Relaxed structures from a DFT study of Ti(cyclo[CCHCHCHCHCH])(C6H6) adsorbed on Si-terminated C54-TiSi2(111) precovered with 15.4 Si per nm²

They can include metastable forms and reference structures, such as a clean host or a free molecule. Learned potentials proposed many of the starting structures, and made any amorphous part.

A slab (C12H11Si92Ti33), relaxed in rev-vdW-DF2 with the first 40 atoms held:
148
Lattice="13.9682 0 0 -5.9337 13.0041 0 0 0 27.5" pbc="T T F"
Si 10.981 0.555 6
Si 1.509 2.181 6
Si 6.006 3.806 6
Si 10.502 5.432 6
Si 1.03 7.057 6
Si 5.526 8.683 6
Si -3.946 10.308 6
Si 0.551 11.934 6
Si 8.08 1.548 6.934
Si -1.392 3.174 6.934
Si 3.104 4.799 6.934
Si 7.601 6.425 6.934
Si -1.871 8.05 6.934
Si 2.625 9.676 6.934
Si 7.122 11.301 6.934
Si -2.35 12.927 6.934
Ti 13.449 0.798 7.256
Ti 3.977 2.423 7.256
Ti 8.473 4.049 7.256
Ti -0.999 5.674 7.256
Ti 3.498 7.3 7.256
Ti 7.994 8.925 7.256
Ti -1.478 10.551 7.256
Ti 3.019 12.176 7.256
Ti 6.051 0.165 8.19
Ti 10.548 1.791 8.19
Ti 1.076 3.416 8.19
Ti 5.572 5.042 8.19
Ti 10.068 6.667 8.19
Ti 0.597 8.293 8.19
Ti 5.093 9.918 8.19
Ti -4.379 11.544 8.19
Si 1.948 1.04 8.512
Si 6.445 2.666 8.512
Si 10.941 4.291 8.512
Si 1.469 5.917 8.512
Si 5.965 7.542 8.512
Si -3.506 9.168 8.512
Si 0.99 10.793 8.512
Si 5.486 12.419 8.512
Si 8.506 0.444 9.407
Si 13.001 2.074 9.417
Si 3.515 3.692 9.433
Si 8.04 5.313 9.409
Si -1.421 6.942 9.424
Si 3.045 8.582 9.407
Si 7.544 10.195 9.426
Si -1.939 11.809 9.439
Si 4.311 1.292 9.717
Si 8.806 2.932 9.689
Si -0.669 4.57 9.664
Si 3.839 6.183 9.659
Si 8.332 7.799 9.707
Si -1.139 9.424 9.696
Si 3.349 11.064 9.699
Si 7.845 12.705 9.717
Si 5.954 3.859 10.624
Si 0.985 7.135 10.648
Si 5.445 8.727 10.621
Si -4.049 10.339 10.644
Si 10.915 0.637 10.662
Si 1.494 2.238 10.669
Si 10.438 5.491 10.674
Si 0.546 11.994 10.759
Ti 6.784 1.488 10.953
Ti 11.296 3.115 10.998
Ti 6.343 6.347 10.959
Ti -3.115 7.957 11.007
Ti 1.378 9.629 11.007
Ti 5.82 11.232 11.003
Ti 1.851 4.759 11.077
Ti -3.641 12.83 11.073
Ti 3.415 7.388 11.849
Ti -1 5.787 11.931
Ti -1.653 10.586 11.931
Ti 13.323 0.908 12.043
Ti 3.892 2.438 12.031
Si -0.203 3.401 11.965
Ti 8.355 4.148 11.961
Si 4.316 5.019 12.001
Ti 7.842 8.97 11.961
Ti 3.002 12.302 11.965
Si 4.751 0.078 12.084
Si 9.193 1.783 12.091
Si 3.772 9.901 12.108
Si 8.242 11.491 12.075
Si 8.79 6.664 12.175
Si -0.62 8.319 12.166
Si 6.494 2.659 13.137
Si 10.987 4.413 13.127
Si 5.82 7.587 13.073
Si -3.564 9.117 13.159
Si 1.192 11.042 13.18
Si 5.425 12.517 13.168
Si 1.891 1.068 13.255
Si 6.522 5.246 13.349
Si 1.743 6.09 13.331
Si 5.905 10.059 13.379
Si 2.076 3.638 13.506
Si -2.627 6.804 13.487
Si 1.809 8.706 13.484
Si -3.483 11.621 13.472
Si 11.585 2.142 13.557
Si -0.781 11.656 14.248
Si -0.19 2.854 14.343
Si 4.516 4.007 14.261
Si 8.427 10.345 14.267
Si 9.172 5.364 14.383
Si -0.146 7.251 14.402
Si 4.497 0.987 14.468
Si 9.535 1.334 14.455
Si 8.337 7.947 14.5
Si -1.464 9.406 14.522
Si 4.066 7.067 14.64
Si 3.432 12.029 14.6
Si 8.158 3.215 14.828
Si 3.821 9.454 14.834
Si 6.863 11.994 14.963
Si 0.394 0.763 15.193
Si 6.436 6.525 15.364
Si -3.331 7.956 15.431
Si 2.693 5.233 15.52
Si -3.329 12.873 15.512
Si 5.908 2.569 15.616
H 1.115 9.784 15.897
H 1.128 12.276 15.864
H 6.288 9.363 16.145
C 6.029 11.478 16.57
C 1.548 11.738 16.717
C 1.504 10.334 16.753
C 5.918 10.102 16.861
Ti 3.743 10.991 17.199
H 11.54 0.501 17.305
C 5.548 12.437 17.518
H 8.033 0.568 17.776
C 2.08 12.483 17.807
H 1.949 8.525 17.895
C 1.986 9.614 17.878
C 5.386 9.632 18.094
H 5.336 8.564 18.301
C 5.216 11.977 18.812
C 2.333 10.359 19.026
C 2.379 11.768 18.99
C 5.15 10.602 19.1
H 4.968 12.7 19.589
H 2.615 9.838 19.94
H 2.693 12.309 19.881
H 4.854 10.283 20.099

A slab (C12H11Si92Ti33), relaxed in rev-vdW-DF2 with the first 40 atoms held:
148
Lattice="13.9682 0 0 -5.9337 13.0041 0 0 0 27.5" pbc="T T F"
Si 10.981 0.555 6
Si 1.509 2.181 6
Si 6.006 3.806 6
Si 10.502 5.432 6
Si 1.03 7.057 6
Si 5.526 8.683 6
Si -3.946 10.308 6
Si 0.551 11.934 6
Si 8.08 1.548 6.934
Si -1.392 3.174 6.934
Si 3.104 4.799 6.934
Si 7.601 6.425 6.934
Si -1.871 8.05 6.934
Si 2.625 9.676 6.934
Si 7.122 11.301 6.934
Si -2.35 12.927 6.934
Ti 13.449 0.798 7.256
Ti 3.977 2.423 7.256
Ti 8.473 4.049 7.256
Ti -0.999 5.674 7.256
Ti 3.498 7.3 7.256
Ti 7.994 8.925 7.256
Ti -1.478 10.551 7.256
Ti 3.019 12.176 7.256
Ti 6.051 0.165 8.19
Ti 10.548 1.791 8.19
Ti 1.076 3.416 8.19
Ti 5.572 5.042 8.19
Ti 10.068 6.667 8.19
Ti 0.597 8.293 8.19
Ti 5.093 9.918 8.19
Ti -4.379 11.544 8.19
Si 1.948 1.04 8.512
Si 6.445 2.666 8.512
Si 10.941 4.291 8.512
Si 1.469 5.917 8.512
Si 5.965 7.542 8.512
Si -3.506 9.168 8.512
Si 0.99 10.793 8.512
Si 5.486 12.419 8.512
Si 8.502 0.442 9.412
Si 13.009 2.055 9.426
Si 3.517 3.696 9.431
Si 8.03 5.319 9.412
Si -1.45 6.938 9.434
Si 3.058 8.578 9.415
Si 7.557 10.185 9.427
Si -1.92 11.829 9.422
Si -1.147 9.436 9.634
Si 4.313 1.29 9.718
Si 8.799 2.936 9.674
Si -0.658 4.548 9.709
Si 3.839 6.192 9.691
Si 8.342 7.793 9.719
Si 3.348 11.072 9.696
Si 7.859 12.674 9.718
Si 5.928 3.886 10.625
Si 1.01 7.102 10.643
Si 5.454 8.731 10.632
Si -4.019 10.371 10.638
Si 10.925 0.597 10.663
Si 1.422 2.242 10.663
Si 10.453 5.481 10.701
Si 0.52 12.023 10.786
Ti 6.778 1.519 10.924
Ti 11.281 3.082 10.978
Ti 6.345 6.356 10.996
Ti 1.349 9.616 10.99
Ti 5.854 11.204 11.017
Ti 1.845 4.727 11.091
Ti -3.148 7.991 11.058
Ti -3.603 12.872 11.05
Ti -1.569 10.641 11.84
Ti 3.886 2.518 11.947
Ti 3.358 7.409 11.947
Si -0.677 8.309 11.911
Ti 13.341 0.861 11.984
Si 9.19 1.737 12.043
Ti 8.374 4.117 11.967
Ti -1.034 5.777 11.973
Ti 7.92 8.982 11.973
Ti 2.957 12.274 11.972
Si 4.311 5.086 12.06
Si 3.801 9.922 12.069
Si 4.804 0.163 12.2
Si -0.244 3.386 12.152
Si 8.754 6.633 12.191
Si 8.297 11.522 12.159
Si 6.434 2.662 13.126
Si 11.048 4.342 13.146
Si 5.858 7.597 13.124
Si -3.393 9.287 13.247
Si 1.066 11.011 13.187
Si 5.48 12.434 13.204
Si 1.917 1.117 13.256
Si 1.575 6.006 13.325
Si 6.588 5.212 13.394
Si -2.718 6.898 13.442
Si 6.069 10.042 13.423
Si -3.199 11.699 13.41
Si 11.542 2.05 13.51
Si 2.107 3.575 13.507
Si 1.563 8.656 13.462
Si 4.497 3.937 14.237
Si -0.363 7.3 14.225
Si 9.502 0.993 14.313
Si -0.117 2.302 14.389
Si 9.137 4.888 14.449
Si 3.808 9.072 14.416
Si 8.494 10.298 14.37
Si 8.17 7.926 14.505
Si -0.895 11.222 14.472
Si 7.837 12.843 14.535
Si 4.649 0.573 14.633
Si 3.977 6.686 14.553
Si 3.442 11.661 14.551
Si 8.102 2.806 14.914
Si -1.911 9.056 15.145
Si 6.323 6.52 15.373
Si 5.959 11.38 15.438
Si -3.597 12.962 15.368
Si 2.431 5.043 15.511
Si 10.054 6.857 15.476
Si 5.803 2.452 15.629
H -1.74 5.023 15.587
C -0.484 6.732 16.037
C -1.322 5.656 16.378
H -4.173 10.088 16.686
H 0.741 8.374 16.832
C 0.081 7.541 17.082
Ti -2.236 7.636 17.454
H 8.532 8.123 17.524
C -3.771 9.503 17.517
C -1.654 5.368 17.729
H -2.012 10.775 17.757
H 11.655 4.535 17.969
C 9.484 8.387 17.986
C -2.538 9.892 18.119
C -0.093 7.134 18.417
C -0.966 6.075 18.741
C 10.004 7.594 19.035
H 0.399 7.686 19.219
C -2.099 9.194 19.254
H 9.461 6.72 19.391
C -2.791 8.044 19.698
H -1.119 5.806 19.785
H -1.187 9.506 19.763
H -2.42 7.501 20.564

A slab (C12H11Si92Ti33), relaxed in rev-vdW-DF2 with the first 40 atoms held:
148
Lattice="13.9682 0 0 -5.9337 13.0041 0 0 0 27.5" pbc="T T F"
Si 10.981 0.555 6
Si 1.509 2.181 6
Si 6.006 3.806 6
Si 10.502 5.432 6
Si 1.03 7.057 6
Si 5.526 8.683 6
Si -3.946 10.308 6
Si 0.551 11.934 6
Si 8.08 1.548 6.934
Si -1.392 3.174 6.934
Si 3.104 4.799 6.934
Si 7.601 6.425 6.934
Si -1.871 8.05 6.934
Si 2.625 9.676 6.934
Si 7.122 11.301 6.934
Si -2.35 12.927 6.934
Ti 13.449 0.798 7.256
Ti 3.977 2.423 7.256
Ti 8.473 4.049 7.256
Ti -0.999 5.674 7.256
Ti 3.498 7.3 7.256
Ti 7.994 8.925 7.256
Ti -1.478 10.551 7.256
Ti 3.019 12.176 7.256
Ti 6.051 0.165 8.19
Ti 10.548 1.791 8.19
Ti 1.076 3.416 8.19
Ti 5.572 5.042 8.19
Ti 10.068 6.667 8.19
Ti 0.597 8.293 8.19
Ti 5.093 9.918 8.19
Ti -4.379 11.544 8.19
Si 1.948 1.04 8.512
Si 6.445 2.666 8.512
Si 10.941 4.291 8.512
Si 1.469 5.917 8.512
Si 5.965 7.542 8.512
Si -3.506 9.168 8.512
Si 0.99 10.793 8.512
Si 5.486 12.419 8.512
Si 8.51 0.442 9.41
Si 12.989 2.072 9.416
Si 3.522 3.694 9.425
Si 8.033 5.314 9.413
Si -1.438 6.952 9.425
Si 3.056 8.577 9.405
Si 7.558 10.193 9.428
Si -1.936 11.813 9.439
Si 4.317 1.285 9.729
Si 8.803 2.933 9.686
Si -0.671 4.576 9.663
Si 3.835 6.193 9.666
Si 8.338 7.792 9.708
Si -1.14 9.437 9.69
Si 3.344 11.072 9.673
Si 7.848 12.7 9.722
Si 5.938 3.877 10.616
Si 0.986 7.121 10.633
Si 5.458 8.737 10.622
Si -4.004 10.352 10.626
Si 10.915 0.619 10.668
Si 1.48 2.228 10.658
Si 10.43 5.479 10.678
Si 0.514 12.013 10.785
Ti 6.78 1.5 10.933
Ti 11.283 3.096 11.006
Ti 6.345 6.359 10.984
Ti -3.141 7.966 11.023
Ti 1.354 9.627 10.975
Ti 5.845 11.226 11.002
Ti 1.839 4.742 11.05
Ti -3.607 12.849 11.101
Ti -1.025 5.776 11.934
Ti 3.406 7.418 11.889
Ti 7.892 8.982 11.946
Ti 2.978 12.302 11.924
Ti 3.875 2.496 11.976
Si -0.245 3.403 11.953
Ti 8.357 4.125 11.964
Si 4.309 5.063 12.012
Si 3.814 9.934 12.037
Ti -1.594 10.594 11.95
Ti 13.347 0.858 12.099
Si 9.179 1.767 12.093
Si -0.664 8.29 12.121
Si 8.295 11.5 12.094
Si 4.79 0.128 12.232
Si 8.79 6.645 12.211
Si 6.419 2.677 13.094
Si 5.886 7.587 13.113
Si 1.202 11.007 13.147
Si 10.995 4.36 13.174
Si -3.537 9.174 13.192
Si 5.44 12.441 13.218
Si 1.869 1.136 13.252
Si 1.699 6.064 13.26
Si 6.541 5.224 13.369
Si -2.716 6.781 13.427
Si 1.607 8.62 13.376
Si 6.009 10.023 13.366
Si 2.061 3.651 13.468
Si -3.34 11.632 13.485
Si 11.569 2.086 13.567
Si -0.031 2.427 14.181
Si 4.485 3.98 14.243
Si -0.214 7.156 14.33
Si 8.444 10.303 14.257
Si 9.531 1.089 14.387
Si 9.149 5.244 14.443
Si 3.703 9.186 14.411
Si -0.649 11.492 14.413
Si 8.325 7.922 14.534
Si 3.388 11.747 14.531
Si 4.071 6.876 14.602
Si -1.455 9.289 14.601
Si 4.704 0.757 14.663
Si 8.19 3.023 14.709
Si 7.681 12.558 14.742
Si 2.476 0.112 15.303
Si 6.432 6.519 15.38
Si -3.352 7.826 15.431
Si 5.704 11.222 15.404
Si 2.566 5.229 15.488
Si 5.932 2.584 15.613
C 0.194 2.196 16.044
H 2.318 2.659 16.016
H 12.062 1.699 16.44
C 1.463 2.391 16.637
H -3.588 10.553 16.63
H 7.937 10.205 16.826
C 13.049 1.857 16.882
Ti 0.792 0.242 17.352
C -4.144 11.062 17.419
C 8.444 10.867 17.53
C 1.659 2.269 18.03
C -0.755 1.83 18.27
C -3.451 11.912 18.339
H -2.373 12.047 18.263
H 2.643 2.448 18.463
H 6.604 11.429 18.546
C 7.682 11.566 18.491
C 0.522 2.038 18.846
H 12.361 1.599 18.911
C -4.177 12.45 19.411
C -5.578 12.307 19.478
H 0.631 2.007 19.928
H 2.268 0.056 20.156
H 7.842 12.785 20.289

A slab (C12H11Si92Ti33, net moment 0.8 μB), relaxed in rev-vdW-DF2 with the first 40 atoms held:
148
Lattice="13.9682 0 0 -5.9337 13.0041 0 0 0 27.5" pbc="T T F"
Si 10.981 0.555 6
Si 1.509 2.181 6
Si 6.006 3.806 6
Si 10.502 5.432 6
Si 1.03 7.057 6
Si 5.526 8.683 6
Si -3.946 10.308 6
Si 0.551 11.934 6
Si 8.08 1.548 6.934
Si -1.392 3.174 6.934
Si 3.104 4.799 6.934
Si 7.601 6.425 6.934
Si -1.871 8.05 6.934
Si 2.625 9.676 6.934
Si 7.122 11.301 6.934
Si -2.35 12.927 6.934
Ti 13.449 0.798 7.256
Ti 3.977 2.423 7.256
Ti 8.473 4.049 7.256
Ti -0.999 5.674 7.256
Ti 3.498 7.3 7.256
Ti 7.994 8.925 7.256
Ti -1.478 10.551 7.256
Ti 3.019 12.176 7.256
Ti 6.051 0.165 8.19
Ti 10.548 1.791 8.19
Ti 1.076 3.416 8.19
Ti 5.572 5.042 8.19
Ti 10.068 6.667 8.19
Ti 0.597 8.293 8.19
Ti 5.093 9.918 8.19
Ti -4.379 11.544 8.19
Si 1.948 1.04 8.512
Si 6.445 2.666 8.512
Si 10.941 4.291 8.512
Si 1.469 5.917 8.512
Si 5.965 7.542 8.512
Si -3.506 9.168 8.512
Si 0.99 10.793 8.512
Si 5.486 12.419 8.512
Si 8.504 0.439 9.412
Si 13.011 2.051 9.421
Si 3.504 3.7 9.433
Si 8.025 5.32 9.406
Si -1.451 6.943 9.439
Si 3.059 8.573 9.41
Si 7.568 10.183 9.431
Si -1.921 11.824 9.423
Si 4.309 1.289 9.721
Si 8.795 2.934 9.664
Si -0.664 4.55 9.71
Si 3.835 6.192 9.686
Si 8.35 7.791 9.718
Si -1.137 9.424 9.656
Si 3.347 11.074 9.684
Si 7.865 12.67 9.725
Si 5.905 3.881 10.619
Si 0.978 7.119 10.649
Si 5.466 8.733 10.629
Si 10.93 0.594 10.659
Si 1.419 2.24 10.665
Si 10.453 5.482 10.695
Si -4.009 10.353 10.659
Si 0.52 12.035 10.791
Ti 6.778 1.523 10.918
Ti 11.277 3.078 10.961
Ti 6.338 6.352 10.996
Ti 1.353 9.63 10.954
Ti 5.874 11.205 11.021
Ti 1.827 4.738 11.105
Ti -3.127 7.982 11.102
Ti -3.599 12.863 11.062
Ti -1.545 10.65 11.834
Ti 3.848 2.537 11.94
Ti 8.339 4.113 11.946
Ti 3.377 7.411 11.931
Ti 13.348 0.847 11.992
Si 9.19 1.743 12.035
Ti -1.062 5.777 11.983
Ti 7.913 8.97 11.97
Si 3.814 9.925 12.046
Ti 2.98 12.28 11.955
Si -0.264 3.375 12.13
Si 4.29 5.086 12.059
Si -0.644 8.316 12.052
Si 4.801 0.186 12.214
Si 8.762 6.63 12.18
Si 8.328 11.505 12.195
Si 6.412 2.64 13.122
Si 10.982 4.321 13.118
Si 5.885 7.6 13.127
Si 1.119 11.014 13.152
Si 5.485 12.43 13.208
Si 1.914 1.111 13.265
Si -3.228 9.255 13.346
Si 6.548 5.198 13.394
Si 1.649 6.04 13.366
Si 1.612 8.679 13.39
Si 6.084 10.045 13.433
Si -3.156 11.69 13.433
Si 11.545 2.058 13.505
Si 2.054 3.574 13.544
Si -2.758 6.799 13.526
Si 4.473 3.919 14.236
Si -0.279 7.275 14.234
Si 9.506 0.997 14.305
Si -0.123 2.284 14.389
Si 9.015 4.866 14.367
Si 3.831 9.091 14.397
Si 8.61 10.27 14.381
Si 3.988 6.713 14.546
Si 8.166 7.912 14.498
Si -0.776 11.237 14.47
Si 3.461 11.673 14.547
Si 7.833 12.817 14.542
Si 4.659 0.537 14.658
Si 8.067 2.769 14.918
Si -1.597 9.087 15.121
Si 6.316 6.523 15.38
Si 5.962 11.371 15.446
Si -3.584 12.972 15.373
Si 2.52 5.026 15.542
Si 9.933 6.688 15.533
Si 5.781 2.435 15.63
H 11.414 4.151 15.93
H -4.204 9.271 16.701
H -0.352 4.778 16.917
C -2.088 8.75 16.903
C 11.467 4.481 16.97
H 9.322 4.251 17.312
C -3.429 8.92 17.388
C -1.259 4.824 17.524
H -0.042 8.279 17.52
C 10.277 4.527 17.76
C -1.08 8.382 17.846
Ti -2.687 6.702 17.865
C -3.782 8.621 18.71
C -1.197 5.245 18.872
H 9.151 8.72 19.038
C 10.341 4.907 19.108
C -1.417 8.153 19.191
H -0.236 5.505 19.312
C -2.774 8.186 19.615
H 9.436 4.939 19.714
C -2.381 5.281 19.665
H -0.638 7.87 19.899
H -2.321 5.576 20.711
H -3.026 7.969 20.651

A slab (Si92Ti32), relaxed in rev-vdW-DF2 with the first 40 atoms held:
124
Lattice="13.9682 0 0 -5.9337 13.0041 0 0 0 27.5" pbc="T T F"
Si 10.981 0.555 6
Si 1.509 2.181 6
Si 6.006 3.806 6
Si 10.502 5.432 6
Si 1.03 7.057 6
Si 5.526 8.683 6
Si -3.946 10.308 6
Si 0.551 11.934 6
Si 8.08 1.548 6.934
Si -1.392 3.174 6.934
Si 3.104 4.799 6.934
Si 7.601 6.425 6.934
Si -1.871 8.05 6.934
Si 2.625 9.676 6.934
Si 7.122 11.301 6.934
Si -2.35 12.927 6.934
Ti 13.449 0.798 7.256
Ti 3.977 2.423 7.256
Ti 8.473 4.049 7.256
Ti -0.999 5.674 7.256
Ti 3.498 7.3 7.256
Ti 7.994 8.925 7.256
Ti -1.478 10.551 7.256
Ti 3.019 12.176 7.256
Ti 6.051 0.165 8.19
Ti 10.548 1.791 8.19
Ti 1.076 3.416 8.19
Ti 5.572 5.042 8.19
Ti 10.068 6.667 8.19
Ti 0.597 8.293 8.19
Ti 5.093 9.918 8.19
Ti -4.379 11.544 8.19
Si 1.948 1.04 8.512
Si 6.445 2.666 8.512
Si 10.941 4.291 8.512
Si 1.469 5.917 8.512
Si 5.965 7.542 8.512
Si -3.506 9.168 8.512
Si 0.99 10.793 8.512
Si 5.486 12.419 8.512
Si 8.505 0.445 9.409
Si 13.013 2.058 9.421
Si 3.502 3.697 9.439
Si 8.023 5.319 9.406
Si -1.439 6.937 9.433
Si 3.049 8.575 9.411
Si 7.559 10.184 9.426
Si -1.923 11.818 9.425
Si 4.307 1.296 9.719
Si 8.799 2.936 9.667
Si -0.663 4.552 9.701
Si 3.834 6.192 9.685
Si 8.34 7.79 9.706
Si -1.141 9.423 9.678
Si 3.352 11.072 9.679
Si 7.86 12.67 9.72
Si 5.925 3.875 10.621
Si 0.972 7.12 10.642
Si 5.463 8.739 10.625
Si -4.014 10.347 10.646
Si 10.936 0.608 10.651
Si 1.431 2.241 10.664
Si 10.452 5.474 10.694
Si 0.562 12.012 10.763
Ti 6.779 1.509 10.935
Ti 11.285 3.091 10.974
Ti 6.32 6.356 10.974
Ti -3.136 7.961 11.036
Ti 1.356 9.624 10.987
Ti 5.862 11.213 11.012
Ti -3.619 12.853 11.044
Ti 1.822 4.739 11.095
Ti 3.386 7.409 11.924
Ti -1.571 10.615 11.887
Ti 3.021 12.293 11.932
Ti 13.337 0.869 11.974
Si 9.2 1.751 12.036
Ti 3.898 2.474 12.012
Ti 8.367 4.113 11.95
Ti -1.066 5.792 11.957
Ti 7.92 8.966 11.96
Si 4.786 0.114 12.115
Si -0.255 3.392 12.122
Si 4.291 5.065 12.054
Si 8.738 6.623 12.131
Si 3.816 9.918 12.055
Si -0.657 8.32 12.15
Si 8.305 11.519 12.183
Si 6.451 2.687 13.137
Si 11.03 4.361 13.144
Si 5.895 7.612 13.124
Si 1.899 1.103 13.242
Si -3.463 9.21 13.197
Si 1.261 11.026 13.215
Si 5.49 12.451 13.198
Si 1.602 6.047 13.325
Si 6.583 5.228 13.353
Si 1.623 8.659 13.42
Si 6.115 10.064 13.425
Si -3.298 11.673 13.41
Si 11.538 2.074 13.512
Si 2.053 3.583 13.53
Si -2.696 6.841 13.619
Si 9.5 1.023 14.309
Si 4.466 3.985 14.251
Si -0.707 11.68 14.27
Si -0.133 2.343 14.376
Si 9.076 4.977 14.386
Si -0.272 7.248 14.403
Si 3.865 9.066 14.405
Si 8.543 10.26 14.434
Si 4.438 0.929 14.516
Si 3.982 6.66 14.513
Si 8.237 7.847 14.479
Si -1.498 9.442 14.528
Si 7.887 12.909 14.535
Si 3.487 11.698 14.566
Si 8.107 2.852 14.9
Si 6.326 6.507 15.352
Si 6.006 11.419 15.444
Si -3.623 12.904 15.39
Si 2.426 5.06 15.527
Si 5.798 2.556 15.663
Si 10.017 6.753 15.661
